Relaxed structures: R-3m MgB9N(0001) on Fm-3m AgCl(100)

3 cells of MgB9N(0001) on 5 of AgCl(100), with [1-210] along [001]; the film is strained by +0.5% and −3.3% in the plane and +0.9% along its normal. The learned potential PET-MAD placed the film on the substrate, for up to three pairs of terminations. DFT then relaxed up to 6 Å on each side of the interface, with the rest of the substrate held and the rest of the film rigid, and the same atoms of each slab alone.

The interface (40 Ag, 162 B, 40 Cl, 18 Mg and 18 N atoms), relaxed in r2SCAN+rVV10:
278
Lattice="3.8906 3.8906 0 -11.6717 7.7811 0 0 0 53.76" pbc="T T F"
Cl 0.009 0.025 6.75
Cl -3.882 3.916 6.75
Cl 0.009 3.916 6.75
Cl -7.772 7.806 6.75
Cl -3.882 7.806 6.75
Ag -1.936 1.965 6.96
Ag 1.954 1.965 6.96
Ag -5.827 5.856 6.96
Ag -1.936 5.856 6.96
Ag -5.827 9.746 6.96
Ag 0.022 0.02 9.53
Ag -3.868 3.911 9.53
Ag 0.022 3.911 9.53
Ag -7.759 7.801 9.53
Ag -3.868 7.801 9.53
Cl -1.923 1.969 9.658
Cl 1.968 1.969 9.658
Cl -5.813 5.86 9.658
Cl -1.923 5.86 9.658
Cl -5.813 9.75 9.658
Cl 0 0 12.378
Ag -1.945 1.945 12.378
Ag 1.945 1.945 12.378
Cl -3.891 3.891 12.378
Cl 0 3.891 12.378
Ag -5.836 5.836 12.378
Ag -1.945 5.836 12.378
Cl -7.781 7.781 12.378
Cl -3.891 7.781 12.378
Ag -5.836 9.726 12.378
Ag 0 0 15.129
Cl -1.945 1.945 15.129
Cl 1.945 1.945 15.129
Ag -3.891 3.891 15.129
Ag 0 3.891 15.129
Cl -5.836 5.836 15.129
Cl -1.945 5.836 15.129
Ag -7.781 7.781 15.129
Ag -3.891 7.781 15.129
Cl -5.836 9.726 15.129
Cl 0 0 17.88
Ag -1.945 1.945 17.88
Ag 1.945 1.945 17.88
Cl -3.891 3.891 17.88
Cl 0 3.891 17.88
Ag -5.836 5.836 17.88
Ag -1.945 5.836 17.88
Cl -7.781 7.781 17.88
Cl -3.891 7.781 17.88
Ag -5.836 9.726 17.88
Ag 0 0 20.631
Cl -1.945 1.945 20.631
Cl 1.945 1.945 20.631
Ag -3.891 3.891 20.631
Ag 0 3.891 20.631
Cl -5.836 5.836 20.631
Cl -1.945 5.836 20.631
Ag -7.781 7.781 20.631
Ag -3.891 7.781 20.631
Cl -5.836 9.726 20.631
Ag 2.362 2.471 23.133
Ag -1.655 2.696 23.051
Ag -9.344 6.257 23.166
Cl 0.281 0.551 23.306
Cl 0.343 4.462 23.381
Cl -7.433 8.182 23.444
Cl -4.143 4.003 23.502
Ag -6.217 5.819 23.466
Cl -4.004 7.553 23.471
Ag -2 5.741 23.57
Cl -1.497 2.693 25.627
Cl 2.341 2.553 25.741
Cl -9.432 6.52 25.707
Ag 0.323 0.638 26.248
Ag 0.501 4.452 26.231
Cl -6.253 4.919 26.154
Ag -4.95 7.556 26.249
Ag -4.137 3.209 26.352
Ag -7.654 8.213 26.449
Cl -2.989 5.657 26.552
B -0.515 5.271 28.087
Mg -1.59 2.979 28.219
B -6.058 8.451 28.234
Mg -7.438 4.965 28.294
B -2.118 5.528 28.258
Mg -8.788 10.017 28.286
B -0.719 0.78 28.442
B -5.627 6.883 28.444
B 0.439 1.885 28.453
B -7.234 7.371 28.493
B -10.836 8.12 28.459
B -0.59 6.737 28.648
B -4.856 5.927 29.544
B 0.765 3.088 29.572
B -4.405 4.21 29.617
B 1.993 4.312 29.581
B 0.295 4.812 29.627
B -3.155 5.492 29.572
B -8.35 6.848 29.605
B -10.034 7.281 29.587
B -5.705 9.497 29.57
N -1.949 3.119 30.32
N -3.266 8.269 30.279
N -8.461 9.61 30.316
B -5.758 4.8 30.62
B -3.69 6.864 30.583
B -8.883 8.208 30.63
B -7.05 10.022 30.625
B -2.397 1.735 30.652
B 2.196 2.864 30.654
B -0.568 3.577 30.653
B -2.979 4.12 30.66
B -4.285 9.299 30.651
B -5.308 6.422 31.238
B 0.591 2.413 31.27
B -4.605 3.676 31.31
B 2.644 4.463 31.276
B -0.124 5.17 31.305
B -2.548 5.728 31.274
B -7.722 7.027 31.283
B -10.492 7.748 31.261
B -5.895 8.865 31.267
N 0.16 1.005 31.607
N -6.318 7.456 31.604
N -1.159 6.176 31.652
B 1.753 3.298 32.309
B 0.065 3.736 32.32
B -3.442 4.579 32.313
B -5.131 5.02 32.309
B 1.31 4.986 32.317
B -8.624 5.869 32.305
B -3.883 6.271 32.291
B -9.062 7.565 32.306
B -6.425 10.205 32.301
B -2.244 2.152 33.576
B 2.515 2.519 33.582
B -1.003 3.388 33.581
B -2.672 3.816 33.582
B -6.19 4.685 33.581
B -3.541 7.339 33.576
B -8.729 8.636 33.576
B -3.969 9.003 33.582
B -7.487 9.872 33.581
Mg 0.178 0.959 33.697
Mg -1.118 6.146 33.697
Mg -6.306 7.443 33.697
Mg 1.055 3.981 34.916
Mg -4.133 5.278 34.916
Mg -9.32 6.575 34.916
B -1.279 2.423 35.032
B -2.948 2.851 35.03
B -1.706 4.085 35.033
B -6.893 5.382 35.033
B -2.576 7.61 35.032
B -4.245 8.039 35.03
B -7.763 8.907 35.032
B -9.432 9.335 35.03
B -8.19 10.569 35.033
B 1.171 1.222 36.307
B -0.522 1.665 36.315
B 3.812 3.86 36.307
B -1.375 5.157 36.307
B -0.126 6.41 36.307
B -6.563 6.454 36.307
B -1.819 6.852 36.315
B -5.313 7.707 36.307
B -7.007 8.149 36.315
N 1.074 3.962 36.993
N -4.113 5.258 36.993
N -9.3 6.555 36.993
B 0.636 2.564 37.338
B -4.551 3.861 37.338
B 2.475 4.396 37.339
B 0.048 4.983 37.346
B -2.712 5.692 37.339
B -5.139 6.28 37.346
B -7.9 6.989 37.339
B -10.326 7.576 37.346
B -5.848 9.048 37.338
B -0.974 2.119 37.982
B -3.399 2.706 37.987
B -1.562 4.539 37.989
B -6.75 5.835 37.989
B -2.271 7.306 37.982
B -4.696 7.894 37.987
B -7.458 8.603 37.982
B -9.883 9.191 37.987
B -8.047 11.023 37.989
N -1.999 3.141 38.335
N -3.296 8.328 38.335
N -8.483 9.625 38.335
B -0.8 0.693 39.021
B 0.451 1.944 39.019
B -4.737 3.241 39.019
B -0.403 5.437 39.013
B -2.096 5.88 39.021
B -5.59 6.734 39.013
B -7.284 7.177 39.021
B -10.777 8.031 39.013
B -6.033 8.429 39.019
B 0.782 3.016 40.291
B -4.406 4.313 40.291
B 2.023 4.253 40.296
B 0.354 4.68 40.297
B -3.164 5.55 40.296
B -4.833 5.977 40.297
B -8.352 6.846 40.296
B -10.021 7.274 40.297
B -5.703 9.501 40.291
Mg -1.983 3.12 40.413
Mg -3.28 8.308 40.413
Mg -8.467 9.604 40.413
Mg 0.19 0.955 41.631
Mg -1.107 6.142 41.631
Mg -6.294 7.439 41.631
B 1.747 3.288 41.747
B 0.078 3.716 41.745
B -3.441 4.584 41.747
B 1.32 4.95 41.749
B -5.109 5.013 41.745
B -8.628 5.881 41.747
B -3.867 6.247 41.749
B -9.055 7.543 41.749
B -6.406 10.2 41.745
B -2.232 2.128 43.014
B 2.511 2.521 43.024
B -0.986 3.375 43.013
B -2.676 3.818 43.024
B -6.173 4.672 43.013
B -3.529 7.315 43.014
B -8.716 8.612 43.014
B -3.973 9.005 43.024
B -7.47 9.859 43.013
N 0.219 0.923 43.716
N -1.077 6.11 43.716
N -6.265 7.407 43.716
B -0.806 1.949 44.067
B -3.567 2.655 44.067
B -1.514 4.71 44.067
B -6.701 6.007 44.067
B -2.103 7.136 44.067
B -4.864 7.843 44.067
B -7.291 8.433 44.067
B -10.051 9.14 44.067
B -7.998 11.195 44.067
B 2.07 2.961 44.688
B -0.365 3.558 44.682
B -3.117 4.258 44.688
B -5.552 4.854 44.682
B 1.476 5.398 44.683
B -8.305 5.555 44.688
B -3.712 6.695 44.683
B -8.899 7.992 44.683
B -6.849 10.042 44.682
N 1.041 3.992 44.968
N -4.147 5.289 44.968
N -9.334 6.585 44.968
B -1.261 2.404 45.761
B -2.932 2.841 45.775
B -1.698 4.074 45.773
B -6.886 5.371 45.773
B -2.558 7.591 45.761
B -4.229 8.028 45.775
B -7.745 8.888 45.761
B -9.417 9.325 45.775
B -8.183 10.559 45.773
B -0.023 0.028 46.941
B -0.427 1.576 46.924
B -1.32 5.216 46.941
B -6.507 6.513 46.941
B -1.723 6.763 46.924
B -6.911 8.06 46.924
B 1.117 1.167 46.952
Mg 1.036 4.005 47.038
Mg -4.151 5.301 47.038
B -0.18 6.355 46.952
Mg -9.339 6.598 47.038
B -5.367 7.652 46.952

The strained slab of R-3m MgB9N(0001) alone (162 B, 18 Mg and 18 N atoms), relaxed in r2SCAN+rVV10:
198
Lattice="3.8906 3.8906 0 -11.6717 7.7811 0 0 0 32" pbc="T T F"
B 0.359 2.02 6.475
Mg -2.296 3.494 6.601
B -7.272 7.158 6.622
Mg -3.031 8.365 6.614
B -4.793 3.197 6.695
B -0.509 5.518 6.708
B -2.062 5.979 6.704
Mg -8.476 9.134 6.658
B -5.754 6.751 6.774
B -6.184 8.345 6.758
B -0.808 1.105 6.908
B -10.772 8.445 6.981
B 0.76 2.968 7.931
B 2.012 4.237 7.908
B -4.415 4.314 7.909
B 0.304 4.67 7.873
B -3.179 5.566 7.907
B -4.856 6.007 7.922
B -8.371 6.847 7.896
B -5.734 9.511 7.87
B -10.07 7.332 7.955
N -1.982 3.097 8.643
N -3.269 8.297 8.663
N -8.452 9.586 8.671
B -2.415 1.696 8.946
B 2.196 2.827 8.966
B -0.583 3.527 8.957
B -3 4.133 8.977
B -5.76 4.835 8.983
B -3.704 6.898 8.973
B -8.886 8.187 9.003
B -4.3 9.316 8.952
B -7.064 10.034 8.975
B 0.577 2.385 9.612
B -4.603 3.681 9.604
B 2.632 4.433 9.615
B -0.136 5.138 9.583
B -2.553 5.74 9.602
B -5.312 6.453 9.605
B -7.741 7.026 9.601
B -10.507 7.743 9.639
B -5.904 8.873 9.589
N -1.147 6.167 9.943
N -6.345 7.476 9.94
N 0.14 0.985 9.964
B 1.739 3.277 10.636
B 0.048 3.721 10.636
B -3.442 4.577 10.637
B -5.133 5.021 10.646
B 1.295 4.966 10.632
B -8.63 5.867 10.628
B -3.886 6.268 10.644
B -6.428 10.201 10.649
B -9.076 7.555 10.653
B -2.254 2.144 11.907
B 2.506 2.511 11.913
B -1.013 3.38 11.912
B -2.682 3.808 11.913
B -6.2 4.677 11.912
B -3.551 7.331 11.907
B -8.738 8.628 11.907
B -3.979 8.995 11.913
B -7.497 9.864 11.912
Mg 0.169 0.951 12.028
Mg -1.128 6.138 12.028
Mg -6.316 7.435 12.028
Mg 1.045 3.973 13.246
Mg -4.143 5.27 13.246
Mg -9.33 6.566 13.246
B -1.289 2.415 13.363
B -2.958 2.843 13.361
B -1.715 4.077 13.364
B -6.903 5.374 13.364
B -2.586 7.602 13.363
B -4.255 8.03 13.361
B -7.773 8.899 13.363
B -9.442 9.327 13.361
B -8.2 10.561 13.364
B 1.161 1.214 14.637
B -0.532 1.657 14.646
B 3.802 3.852 14.638
B -1.385 5.149 14.638
B -6.573 6.446 14.638
B -0.135 6.402 14.637
B -1.829 6.844 14.646
B -5.323 7.699 14.637
B -7.016 8.141 14.646
N 1.065 3.953 15.323
N -4.123 5.25 15.323
N -9.31 6.547 15.323
B 0.627 2.556 15.669
B -4.561 3.853 15.669
B 2.465 4.387 15.67
B 0.039 4.974 15.677
B -2.722 5.684 15.67
B -5.149 6.271 15.677
B -7.91 6.981 15.67
B -10.336 7.568 15.677
B -5.858 9.04 15.669
B -0.984 2.111 16.312
B -3.409 2.698 16.318
B -1.572 4.53 16.319
B -6.76 5.827 16.319
B -2.281 7.298 16.312
B -4.706 7.886 16.318
B -7.468 8.595 16.312
B -9.893 9.182 16.318
B -8.056 11.015 16.319
N -2.009 3.133 16.665
N -3.306 8.32 16.665
N -8.493 9.617 16.665
B 0.441 1.936 17.35
B -4.746 3.233 17.35
B -0.412 5.429 17.343
B -5.6 6.726 17.343
B -10.787 8.023 17.343
B -6.043 8.42 17.35
B -0.809 0.685 17.351
B -2.106 5.872 17.351
B -7.294 7.169 17.351
B 0.772 3.008 18.622
B 2.013 4.244 18.627
B -4.416 4.305 18.622
B 0.344 4.672 18.628
B -3.174 5.541 18.627
B -4.843 5.969 18.628
B -8.361 6.838 18.627
B -10.031 7.266 18.628
B -5.712 9.492 18.622
Mg -1.993 3.112 18.743
Mg -3.29 8.3 18.743
Mg -8.477 9.596 18.743
Mg 0.18 0.947 19.961
Mg -1.116 6.134 19.961
Mg -6.304 7.431 19.961
B 1.737 3.279 20.078
B 0.068 3.707 20.076
B -3.45 4.576 20.078
B 1.31 4.942 20.079
B -5.119 5.004 20.076
B -8.638 5.873 20.078
B -3.877 6.239 20.079
B -9.064 7.535 20.079
B -6.416 10.192 20.076
B -2.242 2.119 21.345
B -0.996 3.367 21.344
B -6.183 4.664 21.344
B -3.539 7.307 21.345
B -8.726 8.604 21.345
B -7.48 9.851 21.344
B 2.502 2.513 21.355
B -2.686 3.81 21.355
B -3.983 8.997 21.355
N 0.21 0.914 22.047
N -1.087 6.102 22.047
N -6.275 7.399 22.047
B -0.816 1.94 22.398
B -3.577 2.647 22.398
B -1.524 4.702 22.398
B -6.711 5.999 22.398
B -2.113 7.128 22.398
B -4.874 7.835 22.398
B -7.301 8.425 22.398
B -10.061 9.131 22.398
B -8.008 11.186 22.398
B 2.061 2.953 23.019
B -0.375 3.549 23.012
B -3.127 4.25 23.019
B -5.562 4.846 23.012
B 1.466 5.39 23.014
B -8.314 5.547 23.019
B -3.722 6.687 23.014
B -8.909 7.984 23.014
B -6.859 10.034 23.012
N 1.031 3.984 23.299
N -4.157 5.28 23.299
N -9.344 6.577 23.299
B -1.271 2.395 24.091
B -2.942 2.833 24.105
B -1.708 4.066 24.103
B -6.896 5.363 24.103
B -2.567 7.583 24.091
B -4.239 8.02 24.105
B -7.755 8.88 24.091
B -9.426 9.317 24.105
B -8.193 10.55 24.103
B 1.107 1.159 25.282
B -0.437 1.568 25.255
B 3.858 3.911 25.271
B -1.329 5.208 25.271
B -0.19 6.346 25.282
B -6.517 6.505 25.271
B -1.733 6.755 25.255
B -5.377 7.643 25.282
B -6.921 8.052 25.255
Mg 1.026 3.996 25.369
Mg -4.161 5.293 25.369
Mg -9.349 6.59 25.369
